Relaxed structures from a DFT study of a free-standing (10-10) film of 8 cation layers cut from α (corundum, R-3c) Al2O3; indexed on a 4.8 × 4.8 × 13.0 Å cell, 2×1 cell, bare, doped with 2 Mg for Al and 1 O vacancy per 123 Å² cell

They can include metastable forms, forms that only their symmetry keeps from distorting, and reference structures, such as a clean host or a free molecule. Many lattices were held, and may come from another functional. Learned potentials proposed many of the starting structures, and made any amorphous part.

A film (62 Al, 2 Mg and 95 O atoms), relaxed in r2SCAN+rVV10:
159
Lattice="9.4992 0 0 0 12.9631 0 0 0 25.7" pbc="T T F"
O 2.32 2.645 7.009
O 7.121 9.127 7.015
O 6.357 5.79 7.703
O 3.089 12.278 7.694
Al 2.308 1.079 7.803
Al 1.252 3.78 7.783
Al 7.136 7.556 7.802
Al 8.19 10.263 7.785
O 8.908 3.452 7.928
O 1.197 5.553 7.937
O 0.531 9.931 7.914
O 8.247 12.04 7.946
O 4.061 7.489 8.136
O 0.617 1.012 8.244
O 5.384 1.017 8.159
Al 2.053 10.853 8.237
Al 7.387 4.373 8.261
O 8.822 7.489 8.25
Al 6.885 0.131 8.427
Al 2.559 6.604 8.416
Al 5.083 6.148 9.123
Al 4.36 12.628 9.115
O 6.294 3.386 9.307
O 3.436 5.331 9.263
O 3.15 9.865 9.284
O 6.014 11.82 9.269
O 3.266 1.242 9.367
Al 9.382 2.327 9.393
Al 0.012 6.257 9.388
O 6.179 7.722 9.359
Al 0.061 8.809 9.395
Al 4.595 8.755 9.445
Al 9.431 12.74 9.377
O 7.921 1.131 9.476
Al 4.851 2.283 9.477
O 1.51 3.263 9.531
O 1.523 7.613 9.455
O 7.939 9.755 9.536
O 1.424 11.826 9.526
O 8.012 5.347 9.552
O 0.649 1.107 10.722
O 3.847 3.25 10.748
Al 2.469 4.572 10.656
O 8.79 7.595 10.728
O 3.932 7.667 10.728
O 5.604 9.732 10.719
Al 6.993 11.054 10.655
O 5.523 1.198 10.762
Al 2.294 1.958 10.784
O 8.526 3.204 10.83
O 5.546 5.476 10.834
Al 7.144 8.435 10.794
O 0.915 9.692 10.817
O 3.892 11.955 10.805
Al 7.144 1.937 10.934
Al 7.153 4.62 10.917
O 0.812 5.423 10.855
Al 2.309 8.412 10.909
Al 2.281 11.081 10.881
O 8.632 11.923 10.877
O 1.675 3.248 12.033
O 7.769 9.747 12.046
O 3.049 9.772 12.045
Al 4.742 0.278 12.105
O 6.39 3.292 12.066
Al 0.058 4.1 12.1
O 3.31 5.407 12.129
Al 4.734 6.74 12.078
Al 4.715 10.586 12.076
O 6.133 11.899 12.121
Al 9.451 0.226 12.16
O 3.096 1.108 12.245
Al 4.722 4.109 12.165
O 8.083 5.419 12.238
Al 9.461 6.756 12.196
O 6.368 7.583 12.219
Al 9.396 10.568 12.15
O 1.36 11.893 12.199
O 1.589 7.576 12.305
O 7.833 1.087 12.372
O 3.956 11.918 13.312
O 0.756 5.407 13.379
O 5.461 5.422 13.427
O 8.715 11.885 13.447
O 0.951 1.078 13.483
Al 2.435 2.398 13.492
O 3.739 7.559 13.462
Al 7.08 8.901 13.541
Al 2.332 12.746 13.523
O 5.679 1.086 13.585
Al 7.1 2.408 13.591
O 8.762 3.217 13.648
Al 2.367 6.263 13.558
Al 7.106 6.29 13.624
O 8.527 7.597 13.566
Al 2.251 8.897 13.581
O 5.402 9.739 13.632
O 0.654 9.767 13.647
Al 7.07 12.7 13.598
O 4.043 3.258 13.66
O 6.283 7.62 14.679
Al 4.647 11.096 14.721
O 3.193 1.066 14.82
Al 0.026 1.891 14.789
O 1.388 3.268 14.783
Al 0.005 4.579 14.78
O 1.522 7.604 14.75
Al 4.645 8.344 14.767
O 7.926 1.026 14.896
O 6.22 3.281 14.946
Al 4.716 4.594 14.936
O 3.332 9.761 14.923
Al 0.017 11.02 14.903
Al 4.83 1.951 15.017
O 7.936 5.356 14.967
Al 9.375 8.398 15.036
O 7.991 9.746 14.973
O 6.285 11.767 14.972
O 1.677 11.877 14.993
O 3.047 5.369 15.082
Al 2.22 4.058 16.113
O 0.931 1.215 16.17
O 3.882 3.259 16.156
Al 7.223 4.295 16.188
O 4.033 7.573 16.229
O 0.834 9.696 16.195
Al 2.391 0.241 16.306
O 0.82 5.291 16.337
O 5.668 5.279 16.338
Al 6.993 10.71 16.291
O 3.924 11.834 16.254
O 8.572 11.763 16.344
O 5.807 1.209 16.419
O 8.679 3.154 16.381
Mg 2.254 6.879 16.376
O 8.536 7.614 16.427
Al 2.444 10.621 16.367
Al 7.468 0.386 16.593
Mg 6.62 7.398 16.572
O 5.781 9.439 16.72
Al 4.944 12.897 17.271
Al 0.28 2.189 17.444
Al 9.189 6.304 17.358
O 1.73 11.99 17.473
Al 4.457 8.542 17.605
O 6.456 12.041 17.561
O 1.845 3.171 17.739
O 3.597 1.013 17.762
O 7.635 5.361 17.785
O 2.882 9.441 17.794
Al 3.691 2.807 17.889
Al 0.034 11.918 17.9
O 8.764 0.755 17.999
O 1.028 7.338 18.019
Al 0.993 9.126 17.961
Al 5.641 5.436 18.12
O 5.424 7.187 18.351
O 4.712 4.033 18.636
O 9.49 10.355 18.691

A film (62 Al, 2 Mg and 95 O atoms), relaxed in r2SCAN+rVV10:
159
Lattice="9.4992 0 0 0 12.9631 0 0 0 25.8" pbc="T T F"
O 2.275 2.783 7.025
O 6.749 5.692 7.275
O 1.269 9.699 7.411
O 3.038 12.516 7.526
O 6.51 9.128 7.599
Al 2.341 1.215 7.792
Al 1.224 3.869 7.86
Al 7.135 7.288 7.862
Al 2.363 10.911 7.932
O 8.326 12.058 7.851
O 8.949 3.419 7.992
O 1.178 5.649 8.038
O 8.857 7.478 8.125
O 5.437 0.817 8.192
Al 7.413 4.355 8.206
Al 7.456 10.532 8.194
O 0.686 0.958 8.299
O 4.078 7.566 8.294
Al 2.545 6.684 8.448
Al 7.032 0.188 8.454
O 3.999 10.434 8.503
Al 0.297 8.896 8.581
Al 5.087 9.029 8.811
Al 4.44 12.319 8.854
O 6.337 11.639 9.183
O 3.287 1.333 9.338
O 6.291 3.363 9.278
Al 9.44 2.286 9.433
O 3.324 5.458 9.442
O 6.291 7.437 9.449
O 8.471 9.769 9.381
O 1.467 11.422 9.446
Al 0.068 12.62 9.367
O 7.987 1.145 9.53
Al 4.885 2.198 9.521
Al 9.429 6.33 9.513
O 1.562 7.846 9.495
O 1.513 3.29 9.593
O 7.971 5.341 9.556
Al 4.813 6.414 9.692
O 5.863 9.609 10.459
O 4.019 12.044 10.637
O 0.753 1.022 10.737
O 5.608 1.18 10.802
Al 2.37 1.946 10.818
O 3.863 3.244 10.801
Al 2.43 4.536 10.752
O 8.779 7.504 10.83
O 8.561 3.185 10.874
Al 7.155 4.565 10.929
O 0.813 5.459 10.926
O 4.081 7.532 10.924
Al 7.159 8.28 10.888
Al 7.108 11.024 10.881
Al 2.429 11.383 10.906
O 8.701 11.92 10.859
Al 7.204 1.903 11.007
O 5.532 5.39 11.02
Al 2.463 8.132 11.019
O 2.756 9.764 11.543
O 7.728 9.653 12.044
Mg 4.726 10.332 11.972
Al 4.797 0.196 12.092
O 1.679 3.229 12.093
O 6.428 3.246 12.131
Al 9.494 0.182 12.206
Al 0.041 4.046 12.186
Al 4.747 4.027 12.218
O 3.3 5.357 12.24
Mg 9.46 10.501 12.23
O 1.432 11.924 12.216
O 6.211 11.895 12.153
O 3.153 1.085 12.271
O 8.067 5.351 12.304
Al 9.432 6.685 12.286
O 7.898 1.067 12.428
Al 4.762 6.641 12.353
O 6.378 7.507 12.405
O 1.573 7.552 12.427
O 3.943 11.842 13.261
O 0.729 5.356 13.448
O 0.993 1.072 13.526
O 8.75 11.895 13.527
O 5.707 1.041 13.626
Al 2.441 2.379 13.582
O 5.462 5.354 13.55
Al 2.359 6.137 13.622
O 3.715 7.554 13.594
Al 7.112 8.85 13.6
Al 2.39 12.738 13.576
Al 7.105 12.676 13.641
Al 7.12 2.354 13.67
O 4.064 3.2 13.715
O 8.788 3.17 13.73
Al 7.12 6.19 13.733
O 8.515 7.526 13.692
O 5.446 9.593 13.747
Al 2.199 8.733 13.838
O 0.682 9.637 13.81
Al 4.661 11.034 14.674
O 3.206 1.011 14.858
Al 0.058 1.839 14.855
O 1.429 3.248 14.939
Al 0.026 4.499 14.878
Al 4.714 8.353 14.934
O 3.294 9.734 14.91
Al 0.032 11.005 14.936
O 7.938 1 14.959
O 6.228 3.209 15.038
Al 4.696 4.471 14.996
O 1.485 7.449 14.969
O 6.272 7.404 14.982
O 7.973 9.689 15.014
O 6.288 11.732 14.966
O 1.685 11.838 15.012
Al 4.85 1.863 15.086
O 3.057 5.329 15.066
O 7.914 5.256 15.06
Al 9.335 8.385 15.17
O 0.91 1.107 16.214
O 3.897 3.16 16.227
O 3.922 11.784 16.22
Al 2.399 0.186 16.349
Al 7.24 4.169 16.336
O 0.814 5.305 16.336
O 3.789 7.6 16.252
O 0.834 9.662 16.264
Al 6.946 10.647 16.267
Al 2.276 4.101 16.385
O 5.653 5.186 16.433
Al 2.316 6.657 16.443
Al 2.458 10.608 16.365
O 8.56 11.684 16.382
O 5.82 1.106 16.479
O 8.691 3.076 16.489
O 5.567 9.472 16.515
Al 7.477 0.299 16.637
O 8.384 7.607 16.55
Al 6.735 6.781 16.691
Al 4.944 12.778 17.288
Al 9.269 6.323 17.371
Al 0.282 2.065 17.515
O 3.013 5.413 17.545
O 1.721 11.92 17.493
Al 4.442 8.541 17.56
O 6.442 11.904 17.582
O 7.768 5.438 17.652
O 3.585 0.861 17.783
O 1.81 2.973 17.85
O 1.139 7.374 17.855
O 2.935 9.494 17.863
Al 0.029 11.844 17.941
Al 3.649 2.631 17.973
Al 4.698 5.338 17.994
Al 1.097 9.159 18.008
O 8.748 0.645 18.055
O 5.451 7.102 18.106
O 4.714 3.759 18.761
O 0.033 10.3 18.775
